Relaxed surfaces of CoO (P63mc)

Miller indices refer to the conventional cell with roughly a = 3.2 Å, c = 5.2 Å. A slab's termination, or an adsorbate's site, needn't be the most stable one. Unless it was free, the lattice is the bulk crystal's, which may come from another functional.

A (10-10) slab with H2O added as an adsorbate (16 Co, 2 H and 17 O atoms), relaxed in r2SCAN with the first 20 atoms held:
35
Lattice="5.2351 0 0 0 6.3571 0 0 0 23.2619" pbc="T T F"
O 4.532 3.144 5.783
O 4.532 6.323 5.783
Co 2.756 0.049 6.132
Co 2.756 3.227 6.132
Co 5.179 1.577 6.599
Co 5.179 4.756 6.599
O 1.893 1.605 6.699
O 1.893 4.783 6.699
O 4.619 1.591 8.515
O 4.619 4.77 8.515
Co 2.654 1.582 8.561
Co 2.654 4.761 8.561
Co 0.029 3.177 9.429
Co 0.029 6.355 9.429
O 1.999 3.168 9.479
O 1.999 6.346 9.479
Co 2.647 3.177 11.333
O 4.617 3.168 11.283
O 4.617 6.346 11.283
Co 2.647 6.355 11.333
Co 0.029 1.581 12.21
O 1.999 1.585 12.244
Co 0.029 4.759 12.205
O 2 4.775 12.255
Co 2.599 1.572 14.125
O 4.577 1.581 14.063
Co 2.6 4.754 14.137
O 4.577 4.762 14.084
Co 0.213 3.187 14.608
Co 0.059 0.002 14.973
O 1.982 3.135 14.998
O 1.97 6.326 15.053
H 3.097 6.353 16.137
O 4.016 0.014 16.591
H 4.035 0.815 17.123

A (10-10) slab with NH3 added as an adsorbate (16 Co, 3 H, 1 N and 16 O atoms), relaxed in r2SCAN with the first 20 atoms held:
36
Lattice="5.2351 0 0 0 6.3571 0 0 0 23.2619" pbc="T T F"
O 4.532 3.144 5.783
O 4.532 6.323 5.783
Co 2.756 0.049 6.132
Co 2.756 3.227 6.132
Co 5.179 1.577 6.599
Co 5.179 4.756 6.599
O 1.893 1.605 6.699
O 1.893 4.783 6.699
O 4.619 1.591 8.515
O 4.619 4.77 8.515
Co 2.654 1.582 8.561
Co 2.654 4.761 8.561
Co 0.029 3.177 9.429
Co 0.029 6.355 9.429
O 1.999 3.168 9.479
O 1.999 6.346 9.479
Co 2.647 3.177 11.333
O 4.617 3.168 11.283
O 4.617 6.346 11.283
Co 2.647 6.355 11.333
Co 0.028 1.581 12.215
O 2.001 1.588 12.249
Co 0.029 4.757 12.197
O 1.999 4.774 12.252
Co 2.599 1.585 14.136
O 4.576 1.591 14.072
O 4.573 4.733 14.069
Co 2.597 4.771 14.133
Co 0.245 3.178 14.609
Co 0.059 6.34 14.947
O 1.998 3.146 15.045
O 1.958 6.334 15.011
H 3.224 6.336 16.333
N 4.196 6.348 16.696
H 4.312 0.824 17.262
H 4.327 5.542 17.296

A (10-10) slab (16 Co and 16 O atoms), relaxed in r2SCAN with the first 20 atoms held:
32
Lattice="5.2351 0 0 0 6.3571 0 0 0 23.2619" pbc="T T F"
O 4.532 3.144 5.783
O 4.532 6.323 5.783
Co 2.756 0.049 6.132
Co 2.756 3.227 6.132
Co 5.179 1.577 6.599
Co 5.179 4.756 6.599
O 1.893 1.605 6.699
O 1.893 4.783 6.699
O 4.619 1.591 8.515
O 4.619 4.77 8.515
Co 2.654 1.582 8.561
Co 2.654 4.761 8.561
Co 0.029 3.177 9.429
Co 0.029 6.355 9.429
O 1.999 3.168 9.479
O 1.999 6.346 9.479
Co 2.647 3.177 11.333
O 4.617 3.168 11.283
O 4.617 6.346 11.283
Co 2.647 6.355 11.333
Co 0.037 1.583 12.202
O 2.002 1.591 12.246
Co 0.036 4.761 12.199
O 2 4.771 12.245
O 4.509 1.605 14.065
O 4.506 4.788 14.06
Co 2.559 1.578 14.164
Co 2.555 4.761 14.161
Co 0.137 0.047 14.631
Co 0.135 3.23 14.622
O 1.909 3.148 14.976
O 1.913 6.326 14.985

A (10-10) slab (16 Co and 16 O atoms), relaxed in HSE06+D4 with the first 20 atoms held:
32
Lattice="5.2351 0 0 0 6.3571 0 0 0 23.2619" pbc="T T F"
O 4.532 3.144 5.783
O 4.532 6.323 5.783
Co 2.756 0.049 6.132
Co 2.756 3.227 6.132
Co 5.179 1.577 6.599
Co 5.179 4.756 6.599
O 1.893 1.605 6.699
O 1.893 4.783 6.699
O 4.619 1.591 8.515
O 4.619 4.77 8.515
Co 2.654 1.582 8.561
Co 2.654 4.761 8.561
Co 0.029 3.177 9.429
Co 0.029 6.355 9.429
O 1.999 3.168 9.479
O 1.999 6.346 9.479
Co 2.647 3.177 11.333
O 4.617 3.168 11.283
O 4.617 6.346 11.283
Co 2.647 6.355 11.333
Co 0.038 1.58 12.208
Co 0.038 4.758 12.208
O 2.004 1.59 12.27
O 2.004 4.768 12.27
O 4.568 1.589 14.099
O 4.568 4.768 14.099
Co 2.594 1.592 14.195
Co 2.594 4.77 14.195
Co 0.158 0.017 14.742
Co 0.158 3.196 14.742
O 1.95 3.167 15.049
O 1.95 6.346 15.049

A (10-10) slab with H2O added as an adsorbate (16 Co, 2 H and 17 O atoms), relaxed in HSE06+D4 with the first 20 atoms held:
35
Lattice="5.2351 0 0 0 6.3571 0 0 0 23.2619" pbc="T T F"
O 4.532 3.144 5.783
O 4.532 6.323 5.783
Co 2.756 0.049 6.132
Co 2.756 3.227 6.132
Co 5.179 1.577 6.599
Co 5.179 4.756 6.599
O 1.893 1.605 6.699
O 1.893 4.783 6.699
O 4.619 1.591 8.515
O 4.619 4.77 8.515
Co 2.654 1.582 8.561
Co 2.654 4.761 8.561
Co 0.029 3.177 9.429
Co 0.029 6.355 9.429
O 1.999 3.168 9.479
O 1.999 6.346 9.479
Co 2.647 3.177 11.333
O 4.617 3.168 11.283
O 4.617 6.346 11.283
Co 2.647 6.355 11.333
Co 0.029 1.575 12.221
Co 0.026 4.763 12.224
O 2.004 1.584 12.27
O 2.001 4.77 12.275
O 4.602 1.576 14.096
O 4.597 4.772 14.114
Co 2.61 1.579 14.163
Co 2.603 4.759 14.172
Co 0.188 3.187 14.698
Co 0.049 0.005 15.066
O 1.971 3.149 15.052
O 1.971 6.339 15.113
H 3.038 6.344 16.149
O 3.962 6.341 16.633
H 3.964 0.727 17.238

A (10-10) slab with NH3 added as an adsorbate (16 Co, 3 H, 1 N and 16 O atoms), relaxed in HSE06+D4 with the first 20 atoms held:
36
Lattice="5.2351 0 0 0 6.3571 0 0 0 23.2619" pbc="T T F"
O 4.532 3.144 5.783
O 4.532 6.323 5.783
Co 2.756 0.049 6.132
Co 2.756 3.227 6.132
Co 5.179 1.577 6.599
Co 5.179 4.756 6.599
O 1.893 1.605 6.699
O 1.893 4.783 6.699
O 4.619 1.591 8.515
O 4.619 4.77 8.515
Co 2.654 1.582 8.561
Co 2.654 4.761 8.561
Co 0.029 3.177 9.429
Co 0.029 6.355 9.429
O 1.999 3.168 9.479
O 1.999 6.346 9.479
Co 2.647 3.177 11.333
O 4.617 3.168 11.283
O 4.617 6.346 11.283
Co 2.647 6.355 11.333
Co 0.029 1.576 12.223
Co 0.029 4.762 12.219
O 2.005 1.587 12.274
O 2.003 4.769 12.274
O 4.599 1.585 14.102
O 4.599 4.748 14.107
Co 2.609 1.585 14.174
Co 2.607 4.776 14.17
Co 0.221 3.176 14.686
Co 0.056 6.349 15.043
O 1.989 3.161 15.097
O 1.961 6.346 15.076
H 3.172 6.354 16.349
N 4.13 6.356 16.762
H 4.227 0.82 17.344
H 4.226 5.543 17.356
